Relaxed structures: R-3m Y2C(0001) on R-3m KTbS2(10-14)

12 cells of Y2C(0001) on 4 of KTbS2(10-14), with [14-50] along [3-2-1-1]; the film is strained by +3.2% and −0.1% in the plane and −0.8% along its normal. The learned potential PET-MAD placed the film on the substrate, for up to three pairs of terminations. DFT then relaxed up to 6 Å on each side of the interface, with the rest of the substrate held and the rest of the film rigid, and the same atoms of each slab alone.

The interface (24 C, 28 K, 56 S, 28 Tb and 48 Y atoms), relaxed in r2SCAN+rVV10:
184
Lattice="4.0382 8.6423 0 -12.1148 8.6423 0 0 0 43.2" pbc="T T F"
K -8.071 5.933 6.888
K -4.033 5.933 6.888
K 0.005 5.933 6.888
S -10.093 8.427 6.883
S -6.055 8.427 6.883
S -2.017 8.427 6.883
S 2.022 8.427 6.883
K -8.071 14.575 6.888
S -2.018 3.438 7.232
S -10.094 12.08 7.232
S -6.056 12.08 7.232
S -2.018 12.08 7.232
Tb 0 1.52 7.263
Tb -8.077 10.163 7.263
Tb -4.038 10.163 7.263
Tb 0 10.163 7.263
S 0 1.644 9.906
S -8.076 10.286 9.906
S -4.038 10.286 9.906
S 0 10.286 9.906
Tb -2.02 3.558 9.98
K -10.094 7.817 9.98
K -6.056 7.817 9.98
K -2.018 7.817 9.98
K 2.021 7.817 9.98
Tb -10.096 12.2 9.98
Tb -6.058 12.2 9.98
Tb -2.02 12.2 9.98
S -4.039 5.407 10.159
S -0.001 5.407 10.159
S -8.077 14.05 10.159
S -4.039 14.05 10.159
S -2.019 3.533 12.754
S -10.096 12.175 12.754
S -6.057 12.175 12.754
S -2.019 12.175 12.754
K 0 1.095 12.932
Tb -4.038 5.416 12.932
Tb 0 5.416 12.932
K -8.076 9.737 12.932
K -4.038 9.737 12.932
K 0 9.737 12.932
Tb -8.077 14.058 12.932
Tb -4.038 14.058 12.932
S -10.096 7.299 13.11
S -6.057 7.299 13.11
S -2.019 7.299 13.11
S 2.019 7.299 13.11
S -4.038 5.42 15.699
S 0 5.42 15.699
S -8.077 14.062 15.699
S -4.038 14.062 15.699
K -2.019 2.982 15.877
Tb -10.096 7.303 15.877
Tb -6.057 7.303 15.877
Tb -2.019 7.303 15.877
Tb 2.019 7.303 15.877
K -10.096 11.624 15.877
K -6.057 11.624 15.877
K -2.019 11.624 15.877
S 0 0.543 16.054
S -8.076 9.186 16.054
S -4.038 9.186 16.054
S 0 9.186 16.054
S -10.096 7.307 18.643
S -6.057 7.307 18.643
S -2.019 7.307 18.643
S 2.019 7.307 18.643
Tb 0 0.547 18.821
K -4.038 4.868 18.821
K 0 4.868 18.821
Tb -8.077 9.19 18.821
Tb -4.038 9.19 18.821
Tb 0 9.19 18.821
K -8.077 13.511 18.821
K -4.038 13.511 18.821
S -2.019 2.43 18.999
S -10.096 11.073 18.999
S -6.057 11.073 18.999
S -2.019 11.073 18.999
S 0.016 0.5 21.603
S -8.077 9.169 21.61
S -4.031 9.188 21.586
S -0.014 9.165 21.586
K -2.007 6.733 21.663
K 1.984 6.729 21.724
K -6.021 6.777 21.742
Tb -10.119 11.026 21.662
K -6.081 15.364 21.731
Tb -2.028 2.418 21.787
Tb -6.035 11.057 21.786
Tb -2 11.078 21.763
S -4.035 4.323 21.869
S 0.026 4.267 21.93
S -4.041 12.987 21.915
S -8.113 12.895 22.023
Tb -3.934 4.429 24.528
K 3.902 8.52 24.501
K -8.157 8.68 24.535
K -3.933 8.73 24.499
K 0 8.73 24.521
S -2.067 2.383 24.601
Tb -0.136 4.331 24.593
Tb -3.954 13.073 24.561
Tb -8.093 12.832 24.681
S -1.954 6.374 24.753
S -1.964 11.197 24.766
S -5.968 11.061 24.896
S -6.043 6.364 25.261
S -10.222 11.009 25.404
S -6.145 14.744 25.369
S 2.04 5.985 25.548
Y -2.448 2.738 27.528
Y -5.651 4.831 27.62
Y -2.161 6.202 27.55
Y -5.358 8.376 27.639
Y -1.902 10.027 27.559
Y -8.266 10.677 27.649
Y 1.011 4.146 27.691
Y -8.597 6.88 27.653
Y 1.249 7.668 27.672
Y -11.526 9.304 27.687
Y -5.071 12.04 27.654
Y -7.893 14.289 27.726
C -3.156 8.195 28.655
C 0.234 9.679 28.721
C -0.35 2.456 28.929
C -3.414 4.6 28.934
C -0.031 6.087 28.899
C -6.452 6.732 28.95
C 3.317 7.55 28.91
C -9.481 8.914 28.875
C -6.129 10.329 28.918
C -2.774 11.744 28.939
C -9.123 12.542 29.03
C -5.78 13.978 29.014
Y -4.303 6.5 30.23
Y -0.964 8.006 30.166
Y -4.015 10.081 30.232
Y -0.594 11.568 30.237
Y -1.267 4.381 30.262
Y -7.387 8.663 30.286
Y 2.418 9.449 30.256
Y -10.369 10.865 30.344
Y -3.649 13.665 30.311
Y -6.671 15.925 30.323
Y 2.089 5.838 30.351
Y -7.028 12.294 30.357
Y -0.369 2.441 33.596
Y -3.398 4.601 33.596
Y -0.032 6.042 33.596
Y -6.426 6.762 33.596
Y 3.333 7.482 33.596
Y -3.061 8.202 33.596
Y -9.455 8.922 33.596
Y 0.304 9.643 33.596
Y -6.09 10.363 33.596
Y -2.725 11.803 33.596
Y -9.118 12.523 33.596
Y -5.753 13.964 33.596
C -1.26 4.36 34.974
C 2.106 5.801 34.974
C -4.288 6.521 34.974
C -0.923 7.961 34.974
C -7.317 8.681 34.974
C 2.442 9.401 34.974
C -3.952 10.122 34.974
C -10.346 10.842 34.974
C -0.587 11.562 34.974
C -6.98 12.282 34.974
C -3.615 13.723 34.974
C -6.644 15.883 34.974
Y -2.498 2.678 36.243
Y 0.868 4.118 36.243
Y -5.526 4.838 36.243
Y -2.161 6.279 36.243
Y -8.555 6.999 36.243
Y 1.204 7.719 36.243
Y -5.19 8.439 36.243
Y -11.584 9.159 36.243
Y -1.825 9.88 36.243
Y -8.218 10.6 36.243
Y -4.853 12.04 36.243
Y -7.882 14.201 36.243

The strained slab of R-3m Y2C(0001) alone (24 C and 48 Y atoms), relaxed in r2SCAN+rVV10:
72
Lattice="4.0382 8.6423 0 -12.1148 8.6423 0 0 0 22.4" pbc="T T F"
Y -2.536 2.71 6.951
Y 0.83 4.151 6.951
Y -5.564 4.871 6.951
Y -2.199 6.311 6.951
Y -8.593 7.032 6.951
Y 1.166 7.752 6.951
Y -5.228 8.472 6.951
Y -11.622 9.192 6.952
Y -1.863 9.912 6.951
Y -8.257 10.633 6.951
Y -4.891 12.073 6.951
Y -7.92 14.233 6.951
C -0.41 2.461 8.124
C -3.438 4.622 8.124
C -0.073 6.062 8.124
C -6.467 6.782 8.124
C 3.292 7.502 8.124
C -3.102 8.223 8.124
C -9.496 8.943 8.124
C 0.264 9.663 8.124
C -6.13 10.383 8.124
C -2.765 11.824 8.124
C -9.159 12.544 8.124
C -5.794 13.984 8.124
Y -1.298 4.384 9.591
Y 2.067 5.824 9.591
Y -4.327 6.544 9.591
Y -0.961 7.985 9.591
Y -7.355 8.705 9.592
Y 2.404 9.425 9.592
Y -3.99 10.145 9.591
Y -10.384 10.865 9.592
Y -0.625 11.586 9.591
Y -7.019 12.306 9.591
Y -3.654 13.746 9.591
Y -6.682 15.907 9.591
Y -0.371 2.469 12.88
Y -3.399 4.63 12.88
Y -0.034 6.07 12.88
Y -6.428 6.79 12.88
Y 3.331 7.51 12.88
Y -3.063 8.23 12.88
Y -9.457 8.951 12.88
Y 0.302 9.671 12.88
Y -6.092 10.391 12.88
Y -2.726 11.831 12.88
Y -9.12 12.552 12.88
Y -5.755 13.992 12.88
C -1.261 4.388 14.259
C 2.104 5.829 14.259
C -4.29 6.549 14.259
C -0.925 7.989 14.259
C -7.319 8.709 14.259
C 2.44 9.43 14.259
C -3.954 10.15 14.259
C -10.348 10.87 14.259
C -0.588 11.59 14.259
C -6.982 12.31 14.259
C -3.617 13.751 14.259
C -6.646 15.911 14.259
Y -2.499 2.706 15.528
Y 0.866 4.146 15.528
Y -5.528 4.866 15.528
Y -2.163 6.307 15.528
Y -8.557 7.027 15.528
Y 1.202 7.747 15.528
Y -5.192 8.467 15.528
Y -11.585 9.188 15.528
Y -1.826 9.908 15.528
Y -8.22 10.628 15.528
Y -4.855 12.068 15.528
Y -7.884 14.229 15.528
